Relaxed point defects in WMoO6 (Amm2)

Each is one defect in a periodic cell, named by the atoms that it adds and removes. Nearby atoms may have rearranged, and its site needn't be the most stable one. Unless it was free, the lattice is the bulk crystal's, which may come from another functional.

N in place of one O atom (Mo8NO47W8, charge +1), loosely relaxed in r2SCAN:
64
Lattice="-7.3635 5.5122 -5.5589 -7.3635 5.5122 5.5589 7.3635 5.5122 -5.5589" pbc="T T T"
O -0.071 9.62 -9.506
W 0.016 8.286 -8.349
O 1.862 8.346 -8.003
O -1.865 8.283 -7.917
Mo -3.681 8.558 -7.718
Mo -3.682 13.709 -7.615
O 0.039 6.846 -6.746
O 0.005 9.677 -6.702
O -3.682 12.331 -6.597
O 3.677 6.928 -6.509
O -3.677 9.687 -6.449
O -3.681 7.082 -6.314
O -5.586 5.35 -5.372
O -1.778 5.353 -5.369
Mo -3.681 5.618 -5.346
O 1.896 5.526 -5.201
O 5.467 5.535 -5.201
O -5.521 11.088 -5.203
O -1.839 11.094 -5.206
Mo 3.682 5.625 -4.848
Mo -3.682 11.137 -4.739
O -7.367 6.882 -3.973
O 0.007 6.882 -3.973
O 0.065 4.109 -3.942
O -7.32 9.587 -3.944
O -0.045 9.584 -3.948
O -7.363 12.447 -3.92
O 3.682 6.979 -3.772
O -3.681 12.57 -3.776
O 3.683 4.267 -3.612
O -3.675 9.866 -3.596
N -3.682 5.804 -3.492
O -3.689 4.503 -3.439
W -0.016 2.773 -2.788
W -7.327 8.226 -2.821
W -0.036 8.225 -2.822
O -5.37 8.119 -2.626
O -1.989 8.114 -2.623
O -1.864 2.832 -2.444
O 1.865 2.773 -2.356
O -9.173 8.254 -2.413
O 1.812 8.259 -2.414
Mo -3.683 2.836 -1.963
Mo -3.681 8.249 -1.903
O -0.042 1.335 -1.187
O -7.273 6.856 -1.165
O -0.082 6.856 -1.163
O -7.175 9.613 -1.216
O -0.193 9.614 -1.218
O -0.011 4.164 -1.139
O -3.676 9.618 -0.858
O -3.68 4.072 -0.778
O -3.68 6.946 -0.778
O -11.045 9.471 -0.823
W -7.341 10.979 -0.078
W -0.023 10.979 -0.079
W -7.354 5.518 -0.007
W -0.011 5.518 -0.005
O -5.509 5.503 0.446
O -1.853 5.508 0.443
Mo -3.683 5.548 0.891
O -7.362 6.935 1.641
O -3.676 4.209 1.982
O -3.681 6.893 1.974

N in place of one O atom (Mo8NO47W8, charge +3), loosely relaxed in r2SCAN:
64
Lattice="-7.3635 5.5122 -5.5589 -7.3635 5.5122 5.5589 7.3635 5.5122 -5.5589" pbc="T T T"
O 0.017 9.645 -9.537
W 0.059 8.318 -8.384
O 1.987 8.433 -8.121
O -1.833 8.296 -8.025
Mo -3.683 8.46 -7.821
Mo -3.681 13.628 -7.594
Mo 3.678 8.181 -7.435
O 0.099 6.909 -6.726
O 0.05 9.673 -6.741
O -3.685 12.213 -6.652
O 3.672 6.659 -6.598
O -3.678 9.363 -6.382
Mo -3.679 5.574 -5.575
W 0.036 5.556 -5.597
W 0.001 11.005 -5.576
O 1.862 5.504 -5.157
O 5.502 5.519 -5.168
O -5.487 5.643 -5.201
O -1.874 5.65 -5.208
O -5.504 10.942 -5.237
O -1.858 10.951 -5.24
Mo 3.684 5.615 -4.826
Mo -3.683 10.963 -4.729
O -0.026 4.13 -3.978
O -7.405 6.911 -3.931
O 0.043 6.908 -3.929
O 3.678 7.049 -3.858
O -7.353 9.594 -3.912
O -0.019 9.593 -3.912
O -7.293 12.45 -3.913
O -3.683 12.368 -3.76
N -3.68 6.233 -3.586
O -3.675 9.677 -3.583
O 3.691 4.373 -3.53
O -3.679 5.095 -3.181
W -0.064 2.806 -2.824
W -7.338 8.245 -2.785
W -0.023 8.245 -2.785
O -1.987 2.91 -2.556
O 1.837 2.795 -2.468
O -5.47 8.186 -2.482
O -1.893 8.179 -2.475
O -9.24 8.261 -2.379
O 1.876 8.27 -2.381
Mo -3.681 8.224 -1.899
O -11.05 12.179 -1.364
O -0.088 1.397 -1.168
O -0.052 4.163 -1.184
O -7.37 9.714 -1.161
O 0.005 9.716 -1.162
O -7.349 6.868 -1.131
O -0.009 6.87 -1.128
O -3.687 6.788 -0.966
O -3.679 9.468 -0.715
O -3.679 3.802 -0.592
O -11.043 9.347 -0.609
W -0.029 0.045 -0.038
W -0.005 5.494 -0.016
O -5.513 5.475 0.413
O -1.851 5.483 0.407
Mo -3.684 5.534 0.868
O -7.431 6.94 1.645
O -3.683 7.067 1.666
O -3.676 4.403 2.168

N in place of one O atom (Mo8NO47W8, atomic moments summing to 0.7 μB), loosely relaxed in r2SCAN:
64
Lattice="-7.3635 5.5122 -5.5589 -7.3635 5.5122 5.5589 7.3635 5.5122 -5.5589" pbc="T T T"
O 0 9.623 -9.508
O -1.843 8.271 -7.981
O 1.84 8.282 -7.971
Mo -3.68 8.262 -7.544
Mo 3.678 8.263 -7.544
O -0.012 9.755 -6.763
O -0.002 6.88 -6.724
O -3.685 6.918 -6.467
O 3.68 6.919 -6.467
O -3.686 9.592 -6.453
O -3.65 12.437 -6.464
O -5.516 5.511 -5.213
O -1.852 5.513 -5.216
O 1.849 5.511 -5.216
O 5.514 5.512 -5.215
O -5.513 11.019 -5.247
O -1.876 10.982 -5.149
Mo -3.688 5.511 -4.763
Mo 3.681 5.511 -4.762
Mo -3.674 11.023 -4.749
O -0.001 4.108 -3.954
O -7.358 9.65 -3.971
O -7.357 12.432 -3.962
O -7.366 6.915 -3.948
O -0.003 6.88 -3.938
O 0.006 9.58 -3.908
O -3.685 4.177 -3.67
O 3.683 4.179 -3.669
O -3.686 6.855 -3.689
O 3.685 6.856 -3.689
O -3.714 9.69 -3.652
O -3.709 12.38 -3.682
W -0.009 8.225 -2.784
W -7.373 8.282 -2.826
W -7.364 13.772 -2.82
O -9.217 8.289 -2.463
O -5.513 8.287 -2.451
O -1.848 2.739 -2.45
O 1.847 2.747 -2.444
O 1.856 8.244 -2.42
O -1.858 8.25 -2.43
Mo -11.048 8.271 -1.981
Mo -3.697 8.271 -1.981
O 0 1.325 -1.197
O -0.006 4.135 -1.187
O -0.003 6.845 -1.172
N -7.364 6.858 -1.19
O -0.002 9.643 -1.151
O -7.367 9.676 -1.171
O -3.66 4.081 -0.896
O -3.707 6.922 -0.908
O -11.045 9.601 -0.886
O -3.68 9.6 -0.884
W -7.352 5.508 0.045
W 0.01 5.485 -0.034
W -7.367 11.034 -0.028
W -0.003 11.011 -0.038
O -1.846 5.511 0.331
O -5.482 5.466 0.391
Mo -3.67 5.512 0.809
O -7.36 6.936 1.561
O -3.653 4.179 1.906
O -3.663 6.868 1.874
W -7.365 8.28 2.751

N in place of one O atom (Mo8NO47W8, charge +2, atomic moments summing to 0.7 μB), loosely relaxed in r2SCAN:
64
Lattice="-7.3635 5.5122 -5.5589 -7.3635 5.5122 5.5589 7.3635 5.5122 -5.5589" pbc="T T T"
O 0.148 9.669 -9.511
W 0.052 8.304 -8.37
O -1.826 8.36 -8.076
O 1.885 8.228 -7.936
Mo -3.694 13.588 -7.738
Mo -3.624 8.181 -7.528
Mo 3.733 8.211 -7.514
O -0.045 6.878 -6.711
O 0.018 9.694 -6.723
O -3.492 6.702 -6.646
O -3.695 12.296 -6.634
O 3.799 6.784 -6.545
O -3.643 9.389 -6.303
W 0.031 5.548 -5.563
W 7.267 5.554 -5.522
O 1.882 5.475 -5.357
N -5.433 5.772 -5.168
O -5.486 10.991 -5.22
O -1.853 11.015 -5.228
Mo -3.494 5.139 -5.058
O 5.497 5.603 -4.944
O -1.78 5.737 -4.899
Mo 3.648 5.516 -4.751
Mo -3.678 10.995 -4.738
O -4.778 6.588 -4.39
O 0.109 4.126 -3.938
O -7.299 6.969 -3.901
O 0.212 6.966 -3.919
O -0.012 9.644 -3.898
O -7.347 9.655 -3.89
O -7.324 12.468 -3.947
O 3.491 7.03 -3.812
O -3.671 12.42 -3.778
O -3.695 4.182 -3.668
O 3.567 4.346 -3.517
O -3.66 9.751 -3.536
W -7.332 8.307 -2.76
W -0.011 8.285 -2.78
O -1.907 8.149 -2.579
O -1.832 2.808 -2.484
O -9.236 8.201 -2.491
O 1.878 2.666 -2.341
O -5.463 8.383 -2.335
O 1.856 8.399 -2.285
Mo -3.654 8.332 -1.897
O 0.015 4.177 -1.159
O -0.002 6.891 -1.158
O -0.099 1.372 -1.12
O -7.343 6.897 -1.148
O -7.53 9.701 -1.115
O -0.075 9.71 -1.097
O -3.681 6.843 -1.045
O -3.644 3.962 -0.793
O -10.852 9.468 -0.825
O -3.478 9.514 -0.663
W -7.359 5.529 -0.023
W 0.003 5.528 -0.025
O -5.498 5.497 0.345
O -1.838 5.513 0.347
Mo -3.679 5.537 0.8
O -7.342 6.931 1.626
O -3.671 6.986 1.733
O -3.67 4.302 2.001
W -7.318 8.283 2.76

N in place of one O atom (Mo18NO107W18, charge -1), loosely relaxed in r2SCAN:
144
Lattice="-7.3635 8.2683 -8.3383 -7.3635 8.2683 8.3383 7.3635 8.2683 -8.3383" pbc="T T T"
O -0.015 15.13 -15.054
O -1.853 13.778 -13.531
O 1.837 13.785 -13.527
O -0.012 12.375 -12.272
O -0.002 15.182 -12.269
O -3.68 12.438 -12.014
O -3.682 15.126 -12.009
O -3.68 17.938 -12.01
O -3.682 20.628 -12.027
W -0.002 16.535 -11.132
O -1.852 11.02 -10.763
O 1.855 11.042 -10.783
O -1.85 16.533 -10.749
Mo -3.681 11.018 -10.306
Mo 3.683 11.043 -10.332
Mo -3.681 16.534 -10.31
O 0.017 9.63 -9.515
O 0 12.424 -9.496
O -0.001 15.132 -9.49
O 3.684 9.697 -9.256
O -3.679 9.682 -9.229
O -3.682 12.367 -9.23
O 3.682 12.379 -9.243
O -3.68 15.189 -9.235
O -3.682 17.875 -9.23
W -0.001 13.775 -8.357
O -5.558 8.283 -7.994
O -1.805 8.284 -7.989
O 1.863 8.265 -7.99
O 5.502 8.266 -7.987
O -5.513 13.781 -7.983
O -1.85 13.779 -7.982
O 1.851 13.779 -7.981
O -5.515 19.294 -7.977
Mo -3.683 8.312 -7.47
Mo 3.681 8.263 -7.542
Mo -3.681 13.778 -7.529
Mo -3.682 19.3 -7.532
O 0.017 6.862 -6.716
O -7.383 9.68 -6.713
O 0.026 9.68 -6.714
O -7.357 12.386 -6.714
O -0.004 12.386 -6.715
O -7.364 15.184 -6.719
O 0.001 15.184 -6.719
O -7.367 17.891 -6.716
O -7.364 20.692 -6.715
O 3.683 6.92 -6.456
O 3.679 9.611 -6.461
O -3.682 15.131 -6.459
O -3.681 17.946 -6.464
O -3.681 6.882 -6.429
N -3.686 9.612 -6.395
O -3.682 12.449 -6.447
O -3.682 20.628 -6.445
W -7.365 11.03 -5.577
W 0.001 11.029 -5.578
W -7.364 16.537 -5.582
W -7.366 22.049 -5.581
O -1.836 5.517 -5.19
O 1.855 5.509 -5.193
O -9.218 11.026 -5.195
O -5.532 11.022 -5.165
O -1.832 11.019 -5.173
O 1.855 11.028 -5.193
O -9.216 16.537 -5.208
O -5.513 16.541 -5.21
O -1.85 16.541 -5.21
Mo 3.682 5.515 -4.752
Mo -3.681 5.567 -4.773
Mo 3.681 11.009 -4.758
Mo -3.681 16.543 -4.762
Mo -3.682 10.985 -4.748
O 0.013 4.107 -3.934
O 0.004 6.914 -3.93
O -7.373 9.618 -3.929
O 0.007 9.618 -3.929
O -7.371 12.431 -3.934
O 0.007 12.431 -3.935
O -7.366 15.14 -3.946
O 0.001 15.14 -3.947
O -7.365 17.936 -3.945
O -3.68 4.205 -3.693
O -3.681 6.883 -3.662
O -3.68 12.399 -3.718
O -11.045 15.187 -3.687
O -3.681 15.21 -3.677
O -11.045 17.872 -3.671
O -3.682 17.894 -3.692
O -3.678 9.697 -3.608
W 0.002 8.267 -2.794
W -7.366 13.791 -2.802
W 0.002 13.791 -2.803
W -7.364 19.286 -2.802
O -1.853 2.773 -2.446
O 1.853 2.751 -2.423
O -5.516 8.268 -2.406
O -1.846 8.267 -2.404
O 1.851 8.266 -2.411
O -9.212 13.768 -2.434
O -5.511 13.768 -2.44
O -1.852 13.769 -2.439
O 1.848 13.769 -2.434
Mo -3.681 8.265 -1.962
Mo -11.045 13.761 -1.977
Mo -3.681 13.757 -1.996
O -0.02 1.361 -1.177
O 0.002 4.155 -1.157
O 0.001 6.863 -1.152
O -7.365 9.67 -1.151
O 0.001 9.67 -1.151
O -7.362 12.378 -1.157
O -0.002 12.377 -1.158
O -7.352 15.175 -1.176
O -0.013 15.174 -1.175
O -3.68 6.917 -0.889
O -3.682 9.599 -0.87
O -11.045 12.411 -0.895
O -3.681 12.416 -0.91
O -11.045 15.1 -0.929
O -3.682 15.104 -0.915
W 0.002 5.506 -0.019
W -7.364 11.029 -0.019
W 0 11.029 -0.019
W -7.375 16.539 -0.038
O -1.85 5.509 0.358
O -9.211 11.026 0.361
O -5.512 11.025 0.36
O -1.851 11.024 0.36
Mo -3.681 5.507 0.803
Mo -3.682 11.028 0.806
O -7.361 9.623 1.622
O -7.362 12.423 1.623
O -3.68 4.165 1.879
O -3.682 6.853 1.88
O -3.681 9.688 1.889
O -3.682 12.373 1.881
W -7.363 8.268 2.756
W -7.36 13.781 2.758
O -5.51 8.269 3.131
Mo -3.682 8.264 3.582
O -7.36 9.668 4.394
W -7.362 11.017 5.536
W -7.352 8.27 8.3

Ta in place of one W atom (Mo8O48TaW7, charge +1), loosely relaxed in r2SCAN:
64
Lattice="-7.3635 5.5122 -5.5589 -7.3635 5.5122 5.5589 7.3635 5.5122 -5.5589" pbc="T T T"
O 0.038 9.569 -9.496
O 1.861 8.249 -8.057
O -1.861 8.29 -8.105
Mo -3.663 8.318 -7.61
O -0.03 6.765 -6.784
O -0.001 9.639 -6.836
O -3.617 7.01 -6.496
O 3.685 7.005 -6.499
O -3.679 9.67 -6.546
O -3.734 12.513 -6.495
W 0 10.979 -5.68
O 1.834 5.557 -5.361
O -7.367 14.739 -5.382
O -1.83 5.524 -5.301
Ta -7.366 5.659 -5.295
O -1.849 11.026 -5.303
O -5.419 5.706 -5.241
O 5.42 5.683 -5.179
O -5.511 10.992 -5.239
Mo -3.654 5.621 -4.765
Mo 3.638 5.624 -4.762
Mo -3.676 11.033 -4.815
O 0.002 9.571 -4.056
O 0.033 4.084 -3.957
O 0.007 6.847 -4.024
O -7.365 12.352 -3.967
O -7.359 9.629 -3.919
O -7.351 6.922 -3.836
O -3.673 4.259 -3.711
O 3.614 4.261 -3.709
O -3.501 6.961 -3.673
O 3.478 6.964 -3.672
O -3.614 9.701 -3.711
O -3.665 12.38 -3.747
W 0.004 8.214 -2.917
W -7.363 8.354 -2.72
W -7.368 13.438 -2.586
O 1.842 2.728 -2.487
O -1.838 2.768 -2.529
O -9.243 8.304 -2.444
O -5.483 8.316 -2.426
O -1.673 8.49 -2.23
O 1.676 8.498 -2.218
Mo -3.693 2.803 -2.051
Mo -11.079 8.352 -1.997
Mo -3.646 8.354 -1.995
O 0 6.702 -1.318
O -7.366 6.855 -1.202
O 0 4.008 -1.12
O -7.373 9.556 -1.118
O -3.673 4.156 -0.988
O -3.621 7.002 -0.934
O -11.028 9.683 -0.921
O -3.679 9.681 -0.915
W 0 5.448 -0.09
W -7.361 10.755 0.201
O -5.511 5.515 0.251
O -1.849 5.478 0.321
Mo -3.688 5.521 0.744
O -7.363 6.877 1.544
O -3.748 4.187 1.845
O -3.693 6.866 1.814
W -7.364 8.032 2.859
O -7.394 6.687 4.218

Ta in place of one W atom (Mo8O48TaW7, charge +3), loosely relaxed in r2SCAN:
64
Lattice="-7.3635 5.5122 -5.5589 -7.3635 5.5122 5.5589 7.3635 5.5122 -5.5589" pbc="T T T"
Ta -0.001 10.991 -10.54
O -1.845 8.214 -8.03
O 1.847 8.219 -8.035
Mo 3.687 8.24 -7.552
Mo -3.688 8.242 -7.548
O -0.002 9.69 -6.855
O 0.006 6.887 -6.682
O -3.678 9.595 -6.496
O -3.749 12.471 -6.475
O -3.641 6.938 -6.439
O 3.649 6.931 -6.449
W 0 10.982 -5.65
W 0 5.5 -5.536
O -1.836 5.492 -5.258
O 1.838 5.495 -5.259
O -1.857 11.008 -5.279
O -5.449 5.545 -5.222
O 5.448 5.546 -5.222
O -5.512 10.955 -5.217
Mo -3.672 11 -4.773
Mo -3.645 5.54 -4.714
Mo 3.645 5.534 -4.714
O -0.003 9.484 -4.117
O 0.006 4.099 -4.014
O -7.368 14.915 -4.046
O -0.01 6.767 -3.917
O -7.356 9.564 -3.924
O -7.366 12.263 -3.878
O -7.366 6.875 -3.772
O 3.643 4.18 -3.653
O -3.614 9.672 -3.671
O -3.663 12.351 -3.705
O -3.638 4.193 -3.645
O -3.536 6.891 -3.642
O 3.537 6.881 -3.638
W -0.003 8.203 -2.901
W -7.366 13.562 -2.714
W -7.366 8.374 -2.645
O -1.809 2.674 -2.41
O 1.812 2.667 -2.399
O -9.236 8.282 -2.412
O -5.49 8.276 -2.406
O -1.668 8.508 -2.183
O 1.666 8.498 -2.184
Mo -11.084 8.315 -1.962
Mo -3.647 8.315 -1.958
O -0.003 10.921 -1.558
O 0.003 4.044 -1.174
O -0.011 6.769 -1.189
O -7.366 9.671 -1.167
O -7.362 6.897 -1.133
O -3.674 4.077 -0.936
O -3.605 6.959 -0.91
O -11.001 9.622 -0.868
O -3.727 9.622 -0.865
W -0.001 5.424 -0.06
O -1.849 5.429 0.35
O -5.504 5.491 0.276
Mo -3.691 5.48 0.787
O -7.361 6.883 1.568
O -3.755 4.142 1.877
O -3.694 6.822 1.864
W -7.363 8.257 2.664
O -7.368 6.706 4.294

Ta in place of one W atom (Mo8O48TaW7, charge +2, atomic moments summing to 0.9 μB), loosely relaxed in r2SCAN:
64
Lattice="-7.3635 5.5122 -5.5589 -7.3635 5.5122 5.5589 7.3635 5.5122 -5.5589" pbc="T T T"
Ta -0.001 10.998 -10.55
O -1.844 8.216 -8.027
O 1.846 8.215 -8.026
Mo -3.698 8.238 -7.552
Mo 3.697 8.237 -7.554
O -0.002 9.686 -6.833
O 0.003 6.876 -6.69
O -3.655 6.924 -6.45
O 3.668 6.919 -6.456
O -3.68 9.586 -6.491
O -3.744 12.461 -6.483
W 0 10.986 -5.641
W 0 5.496 -5.536
O -1.836 5.497 -5.258
O 1.839 5.499 -5.264
O -1.856 11.01 -5.269
O -5.452 5.521 -5.216
O 5.452 5.518 -5.21
O -5.512 10.95 -5.212
Mo -3.673 10.996 -4.772
Mo -3.65 5.541 -4.719
Mo 3.649 5.538 -4.719
O -0.004 9.492 -4.092
O 0.007 4.106 -4.015
O -7.365 14.945 -4.011
O -0.006 6.774 -3.925
O -7.36 9.575 -3.919
O -7.367 12.284 -3.893
O -7.365 6.893 -3.791
O 3.648 4.19 -3.653
O -3.551 6.897 -3.651
O -3.617 9.667 -3.667
O -3.672 12.346 -3.707
O -3.647 4.197 -3.648
O 3.55 6.892 -3.649
W -0.003 8.198 -2.895
W -7.366 13.568 -2.71
W -7.365 8.375 -2.649
O -1.818 2.697 -2.436
O 1.82 2.69 -2.426
O -9.232 8.282 -2.408
O -5.496 8.28 -2.403
O -1.677 8.481 -2.191
O 1.676 8.478 -2.189
Mo -11.083 8.311 -1.965
Mo -3.648 8.311 -1.962
O -0.006 10.918 -1.562
O 0.002 4.037 -1.164
O -0.007 6.764 -1.193
O -7.366 9.664 -1.162
O -7.362 6.887 -1.143
O -3.674 4.071 -0.933
O -3.613 6.95 -0.918
O -11.001 9.618 -0.867
O -3.722 9.616 -0.864
W -0.001 5.423 -0.058
O -1.849 5.43 0.35
O -5.505 5.495 0.287
Mo -3.69 5.479 0.786
O -7.362 6.891 1.574
O -3.749 4.143 1.883
O -3.686 6.826 1.857
W -7.364 8.264 2.671
O -7.369 6.724 4.32

Ta in place of one W atom (Mo18O108TaW17, charge -1), loosely relaxed in r2SCAN:
144
Lattice="-7.3635 8.2683 -8.3383 -7.3635 8.2683 8.3383 7.3635 8.2683 -8.3383" pbc="T T T"
O 0.002 15.117 -15.054
O -1.849 13.778 -13.544
O 1.849 13.777 -13.543
O 0.001 12.373 -12.275
O 0 15.182 -12.278
O -3.662 12.441 -12.025
O -3.68 15.127 -12.011
O -3.678 17.945 -12.011
O -3.663 20.631 -12.026
O -1.847 11.028 -10.777
O 1.848 11.026 -10.775
O -1.85 16.536 -10.762
Mo -3.682 11.031 -10.32
Mo 3.684 11.031 -10.32
Mo -3.681 16.536 -10.316
O -0.001 9.624 -9.497
O 0.001 12.423 -9.496
O -0.001 15.132 -9.503
O -3.653 9.695 -9.239
O 3.662 9.695 -9.239
O -3.682 12.38 -9.243
O 3.681 12.381 -9.243
O -3.679 15.194 -9.237
O -3.681 17.879 -9.238
W 0 13.779 -8.364
O -5.446 8.274 -8.002
O -1.839 8.266 -7.983
O 1.839 8.271 -7.982
O 5.446 8.26 -8.006
O -5.511 13.781 -7.989
O -1.851 13.78 -7.987
O 1.852 13.781 -7.987
O -5.512 19.292 -7.989
Mo -3.685 8.268 -7.519
Mo 3.683 8.267 -7.52
Mo -3.683 13.775 -7.541
Mo -3.683 19.297 -7.541
O 0.001 6.846 -6.7
O -7.366 9.686 -6.716
O -0.001 9.689 -6.699
O -7.364 12.392 -6.721
O 0 12.393 -6.712
O -7.364 15.183 -6.722
O 0 15.184 -6.736
O -7.365 17.89 -6.722
O -7.364 20.679 -6.721
O -3.681 12.435 -6.46
O -3.684 15.122 -6.466
O -3.683 17.951 -6.465
O -3.683 20.637 -6.461
O -3.666 6.918 -6.439
O 3.665 6.918 -6.439
O -3.665 9.619 -6.44
O 3.668 9.619 -6.442
W -7.364 11.036 -5.585
W 0 11.049 -5.563
W -7.364 16.537 -5.588
W -7.363 22.036 -5.585
O -1.851 5.496 -5.188
O 1.852 5.496 -5.188
O -9.212 11.027 -5.205
O -5.515 11.026 -5.206
O -1.851 11.04 -5.188
O 1.852 11.04 -5.188
O -9.216 16.537 -5.219
O -5.512 16.537 -5.219
O -1.856 16.536 -5.223
Mo -3.684 5.52 -4.758
Mo 3.684 5.519 -4.759
Mo -3.684 11.015 -4.759
Mo 3.685 11.015 -4.759
Mo -3.684 16.536 -4.766
O -0.002 15.14 -3.979
O 0.002 4.104 -3.92
O 0 6.914 -3.933
O -7.364 9.62 -3.941
O -0.001 9.621 -3.934
O -7.365 12.429 -3.937
O -0.003 12.432 -3.92
O -7.366 15.141 -3.945
O -7.363 17.931 -3.944
O -3.699 4.173 -3.686
O -3.685 6.859 -3.673
O -3.683 9.677 -3.672
O -3.701 12.363 -3.687
O -11.039 15.197 -3.685
O -3.688 15.196 -3.687
O -11.04 17.878 -3.687
O -3.688 17.877 -3.687
W -7.364 8.268 -2.806
W 0 8.268 -2.8
W -7.365 13.789 -2.805
W -0.001 13.828 -2.793
W -7.363 19.284 -2.804
O -1.874 2.77 -2.463
O 1.874 2.766 -2.458
O -1.875 13.771 -2.458
O 1.874 13.766 -2.465
O -5.514 8.268 -2.424
O -1.853 8.268 -2.423
O 1.853 8.268 -2.423
O -9.212 13.778 -2.437
O -5.517 13.776 -2.44
Mo -3.683 8.267 -1.978
Mo -11.048 13.772 -1.981
Mo -3.682 13.772 -1.982
O -0.004 1.414 -1.238
O 0.001 4.17 -1.169
O 0 6.874 -1.158
O -7.364 9.672 -1.165
O -0.001 9.66 -1.157
O -7.365 12.381 -1.158
O -0.001 12.365 -1.169
O 0.006 15.119 -1.236
O -7.362 15.18 -1.158
O -3.682 6.926 -0.899
O -3.684 9.611 -0.9
O -11.045 12.425 -0.902
O -3.682 12.425 -0.903
O -11.027 15.11 -0.901
O -3.712 15.11 -0.902
W 0 5.512 -0.03
W -7.364 11.026 -0.026
W -0.001 11.024 -0.03
W -7.364 16.536 -0.019
O -1.852 5.513 0.349
O -1.853 11.023 0.349
O -9.215 11.024 0.351
O -5.512 11.024 0.351
Mo -3.681 5.506 0.797
Mo -3.681 11.028 0.797
O -7.365 9.62 1.602
O -7.364 12.41 1.627
O -3.68 4.167 1.877
O -3.681 6.853 1.873
O -3.68 9.683 1.872
O -3.682 12.369 1.877
W -7.364 8.268 2.741
W -7.363 13.756 2.775
O -5.508 8.268 3.115
Mo -3.68 8.268 3.573
O -7.363 9.666 4.358
W -7.363 10.978 5.545
Ta -7.365 8.268 8.284

Ta in place of one W atom (Mo18O108TaW17, atomic moments summing to 0.8 μB), relaxed in r2SCAN:
144
Lattice="-7.3635 8.2683 -8.3383 -7.3635 8.2683 8.3383 7.3635 8.2683 -8.3383" pbc="T T T"
O 0.001 15.128 -15.059
O -1.85 13.78 -13.551
O 1.85 13.779 -13.55
O 0 12.38 -12.283
O 0 15.183 -12.285
O -3.667 12.435 -12.024
O -3.68 15.123 -12.02
O -3.679 17.955 -12.019
O -3.672 20.642 -12.023
O -1.847 11.029 -10.776
O 1.848 11.027 -10.774
O -1.852 16.538 -10.772
Mo -3.679 11.032 -10.322
Mo 3.679 11.032 -10.322
Mo -3.682 16.536 -10.318
O -0.002 9.623 -9.5
O 0.001 12.424 -9.501
O -0.001 15.134 -9.51
O -3.654 9.694 -9.237
O 3.663 9.694 -9.237
O -3.682 12.379 -9.249
O 3.68 12.378 -9.248
O -3.679 15.195 -9.24
O -3.682 17.881 -9.243
W 0 13.783 -8.371
O -5.448 8.276 -8.029
O -1.843 8.267 -7.989
O 1.842 8.274 -7.987
O 5.446 8.262 -8.034
O -5.512 13.782 -7.991
O -1.851 13.78 -7.991
O 1.851 13.78 -7.99
O -5.512 19.294 -7.994
Mo -3.676 8.271 -7.527
Mo 3.676 8.27 -7.527
Mo -3.683 13.779 -7.542
Mo -3.684 19.293 -7.541
O 0.001 6.855 -6.71
O -7.366 9.678 -6.721
O -0.002 9.682 -6.708
O -7.364 12.386 -6.722
O -0.001 12.387 -6.715
O -7.364 15.184 -6.724
O 0 15.185 -6.74
O -7.365 17.893 -6.724
O -7.364 20.688 -6.725
O -3.672 6.922 -6.45
O -3.681 12.436 -6.463
O -3.684 15.123 -6.465
O -3.682 17.951 -6.464
O -3.684 20.639 -6.465
O 3.671 6.922 -6.449
O -3.672 9.621 -6.448
O 3.676 9.62 -6.449
W -7.365 11.035 -5.587
W 0 11.043 -5.57
W -7.364 16.539 -5.592
W -7.364 22.041 -5.59
O -1.853 5.501 -5.198
O 1.853 5.502 -5.198
O -9.214 11.031 -5.209
O -5.514 11.029 -5.21
O -1.853 11.038 -5.196
O 1.852 11.039 -5.196
O -9.215 16.537 -5.214
O -5.513 16.537 -5.214
O -1.853 16.537 -5.219
Mo -3.684 5.513 -4.761
Mo 3.684 5.513 -4.761
Mo -3.684 11.026 -4.761
Mo 3.683 11.026 -4.761
Mo -3.683 16.537 -4.763
O -0.002 15.132 -3.978
O 0.002 4.116 -3.925
O 0 6.916 -3.942
O -7.365 9.624 -3.948
O -0.001 9.624 -3.943
O -7.365 12.425 -3.942
O -0.004 12.423 -3.925
O -7.366 15.136 -3.943
O -7.363 17.937 -3.942
O -3.694 4.167 -3.686
O -3.686 6.855 -3.682
O -3.684 9.687 -3.681
O -3.693 12.375 -3.685
O -11.04 15.196 -3.683
O -3.687 15.195 -3.684
O -11.041 17.879 -3.685
O -3.688 17.878 -3.684
W -7.364 8.269 -2.813
W -0.001 8.27 -2.808
W -7.365 13.785 -2.808
W -0.002 13.822 -2.797
W -7.364 19.292 -2.809
O -1.869 2.768 -2.46
O 1.869 2.764 -2.456
O -1.868 13.78 -2.452
O 1.867 13.774 -2.458
O -5.513 8.27 -2.434
O -1.855 8.269 -2.434
O 1.854 8.27 -2.434
O -9.213 13.782 -2.434
O -5.517 13.778 -2.438
Mo -3.683 8.267 -1.98
Mo -11.042 13.778 -1.984
Mo -3.688 13.777 -1.985
O -0.004 1.419 -1.236
O 0.001 4.173 -1.173
O -0.001 6.877 -1.165
O -7.364 9.675 -1.172
O -0.001 9.66 -1.163
O -7.366 12.384 -1.164
O -0.002 12.363 -1.177
O 0.007 15.113 -1.231
O -7.361 15.181 -1.162
O -3.682 6.926 -0.902
O -3.685 9.612 -0.905
O -11.044 12.435 -0.908
O -3.683 12.434 -0.91
O -11.03 15.119 -0.901
O -3.712 15.118 -0.901
W 0 5.517 -0.036
W -7.365 11.026 -0.033
W -0.001 11.023 -0.036
W -7.364 16.537 -0.024
O -1.852 5.513 0.347
O -9.216 11.027 0.345
O -5.512 11.028 0.345
O -1.854 11.025 0.344
Mo -3.681 5.511 0.797
Mo -3.681 11.025 0.797
O -7.365 9.622 1.596
O -7.364 12.418 1.622
O -3.68 4.167 1.875
O -3.682 6.855 1.874
O -3.681 9.683 1.874
O -3.683 12.37 1.873
W -7.364 8.271 2.735
W -7.364 13.763 2.767
O -5.512 8.269 3.119
Mo -3.681 8.269 3.575
O -7.364 9.675 4.357
W -7.364 10.987 5.539
Ta -7.364 8.274 8.295
